Relaxed structures: Cmcm VB(010) on Im-3m W(110)

3 cells of VB(010) on 4 of W(110), with [100] along [001]; the film is strained by +4.2% and +0.8% in the plane and −0.7% along its normal. The learned potential PET-MAD placed the film on the substrate, for up to three pairs of terminations. DFT then relaxed up to 6 Å on each side of the interface, with the rest of the substrate held and the rest of the film rigid, and the same atoms of each slab alone.

The interface (18 B, 18 V and 24 W atoms), relaxed in r2SCAN+rVV10:
60
Lattice="1.8238 2.5792 0 -7.295 5.1584 0 0 0 38.4" pbc="T T F"
W -1.823 1.292 7.473
W 0.913 1.292 7.473
W -5.47 3.871 7.473
W -2.735 3.872 7.473
W 0.001 0.001 9.624
W -3.646 2.58 9.624
W -0.911 2.58 9.624
W -4.558 5.16 9.624
W -1.824 1.29 11.852
W 0.912 1.29 11.852
W -5.471 3.869 11.852
W -2.736 3.869 11.852
W -3.653 2.583 14.086
W -0.913 2.579 14.078
W -7.29 5.155 14.086
W -4.56 5.158 14.094
W -2.753 3.88 16.314
W -0.001 3.869 16.273
W -6.368 6.437 16.314
W -3.649 6.448 16.34
W -0.913 2.579 18.49
W 1.771 2.615 18.545
W -1.775 5.123 18.545
W -4.561 5.159 18.706
B 0.362 1.677 20.226
B -2.19 3.482 20.226
V -0.002 3.869 20.782
B -4.561 5.159 20.784
V -2.502 5.637 20.973
V -4.797 7.26 20.973
V 0.307 1.716 22.545
V -2.136 3.444 22.545
V -4.562 5.159 22.784
B -0.002 3.869 23.192
B -2.427 5.584 23.278
B -4.873 7.313 23.278
B 1.202 3.017 24.245
B -1.207 4.721 24.245
B -3.65 6.448 24.349
V -0.914 2.579 24.911
V -3.327 4.285 24.955
V -5.797 6.032 24.955
V 1.213 3.009 26.579
V -1.218 4.729 26.579
V -3.65 6.448 26.579
B -0.914 2.58 27.232
B -3.345 4.299 27.232
B -5.777 6.019 27.232
B 0.303 1.719 28.269
B -2.129 3.438 28.269
B -4.561 5.158 28.269
V -0.001 3.868 28.861
V -2.432 5.588 28.861
V -4.864 7.307 28.861
V 0.303 1.72 30.639
V -2.129 3.44 30.639
V -4.561 5.159 30.639
B -1.822 1.289 30.95
B -4.254 3.009 30.95
B -6.686 4.728 30.95

The strained slab of Cmcm VB(010) alone (18 B and 18 V atoms), relaxed in r2SCAN+rVV10:
36
Lattice="1.8238 2.5792 0 -7.295 5.1584 0 0 0 24" pbc="T T F"
B 0.298 1.721 6.733
B -2.134 3.44 6.733
B -4.566 5.16 6.733
V -0.006 3.87 7.143
V -2.438 5.59 7.143
V -4.87 7.309 7.143
V 0.297 1.721 8.892
V -2.135 3.44 8.892
V -4.566 5.16 8.892
B -0.007 3.87 9.482
B -2.438 5.59 9.482
B -4.87 7.309 9.482
B 1.209 3.01 10.529
B -1.222 4.73 10.529
B -3.654 6.449 10.529
V -0.918 2.58 11.181
V -3.35 4.3 11.181
V -5.782 6.019 11.181
V 1.209 3.01 12.822
V -1.223 4.73 12.822
V -3.655 6.449 12.822
B -0.918 2.58 13.475
B -3.35 4.3 13.475
B -5.781 6.019 13.475
B 0.298 1.72 14.512
B -2.134 3.439 14.512
B -4.565 5.159 14.512
V -0.005 3.869 15.104
V -2.437 5.588 15.104
V -4.868 7.308 15.104
V 0.298 1.721 16.882
V -2.133 3.441 16.882
V -4.565 5.16 16.882
B -0.003 3.869 17.193
B -2.435 5.589 17.193
B -4.866 7.308 17.193

The interface (18 B, 18 V and 24 W atoms), relaxed in r2SCAN+rVV10:
60
Lattice="1.8238 2.5792 0 -7.295 5.1584 0 0 0 38.4" pbc="T T F"
W -1.823 1.292 7.55
W 0.913 1.292 7.55
W -5.47 3.871 7.55
W -2.735 3.872 7.55
W 0.001 0.001 9.701
W -3.646 2.58 9.701
W -0.911 2.58 9.701
W -4.558 5.16 9.701
W -1.824 1.29 11.929
W 0.912 1.29 11.929
W -5.471 3.869 11.929
W -2.736 3.869 11.929
W 0.009 0.012 14.173
W -3.64 2.59 14.154
W -0.897 2.584 14.161
W -4.561 5.174 14.162
W -2.722 3.889 16.336
W -1.786 1.295 16.392
W 0.913 1.292 16.45
W -5.479 3.907 16.394
W -3.625 2.611 18.529
W -0.917 2.707 18.58
W -4.438 5.199 18.585
W 1.724 2.442 18.851
V -0.612 1.652 20.794
V -3.017 3.487 20.757
V -5.545 5.142 20.796
B 1.476 2.101 21.406
B -0.925 3.846 21.419
B -3.375 5.579 21.422
B 0.27 2.978 22.415
B -2.135 4.733 22.38
B -4.59 6.416 22.416
V 0.574 0.827 23.084
V -1.846 2.564 23.069
V -4.275 4.283 23.07
V 0.281 2.99 24.722
V -2.15 4.711 24.718
V -4.583 6.429 24.723
B 0.585 0.841 25.38
B -1.847 2.561 25.38
B -4.278 4.28 25.38
B -0.631 1.701 26.391
B -3.063 3.421 26.391
B -5.494 5.14 26.391
V 1.496 2.131 27.027
V -0.935 3.851 27.027
V -3.367 5.57 27.027
V -0.629 1.701 28.691
V -3.061 3.421 28.691
V -5.492 5.14 28.691
B 1.499 2.131 29.33
B -0.933 3.851 29.33
B -3.364 5.57 29.33
B 0.283 2.989 30.35
B -2.149 4.708 30.35
B -4.581 6.428 30.35
V 0.587 0.841 30.866
V -1.845 2.561 30.866
V -4.276 4.28 30.866

The strained slab of Cmcm VB(010) alone (18 B and 18 V atoms), relaxed in r2SCAN+rVV10:
36
Lattice="1.8238 2.5792 0 -7.295 5.1584 0 0 0 23.04" pbc="T T F"
V -0.579 1.778 6.5
V -3.011 3.497 6.5
V -5.442 5.217 6.5
B 1.549 2.208 7.031
B -0.883 3.927 7.031
B -3.315 5.647 7.031
B 0.333 3.068 8.068
B -2.099 4.787 8.068
B -4.531 6.507 8.068
V 0.637 0.918 8.689
V -1.795 2.638 8.689
V -4.227 4.357 8.689
V 0.332 3.067 10.369
V -2.099 4.787 10.369
V -4.531 6.506 10.369
B 0.636 0.918 11.017
B -1.795 2.638 11.017
B -4.227 4.357 11.017
B -0.58 1.778 12.029
B -3.011 3.497 12.029
B -5.443 5.217 12.029
V 1.548 2.208 12.665
V -0.884 3.928 12.665
V -3.315 5.647 12.665
V -0.578 1.778 14.328
V -3.009 3.498 14.328
V -5.441 5.217 14.328
B 1.55 2.208 14.968
B -0.881 3.928 14.968
B -3.313 5.647 14.968
B 0.334 3.066 15.988
B -2.098 4.785 15.988
B -4.529 6.505 15.988
V 0.638 0.918 16.504
V -1.793 2.638 16.504
V -4.225 4.357 16.504
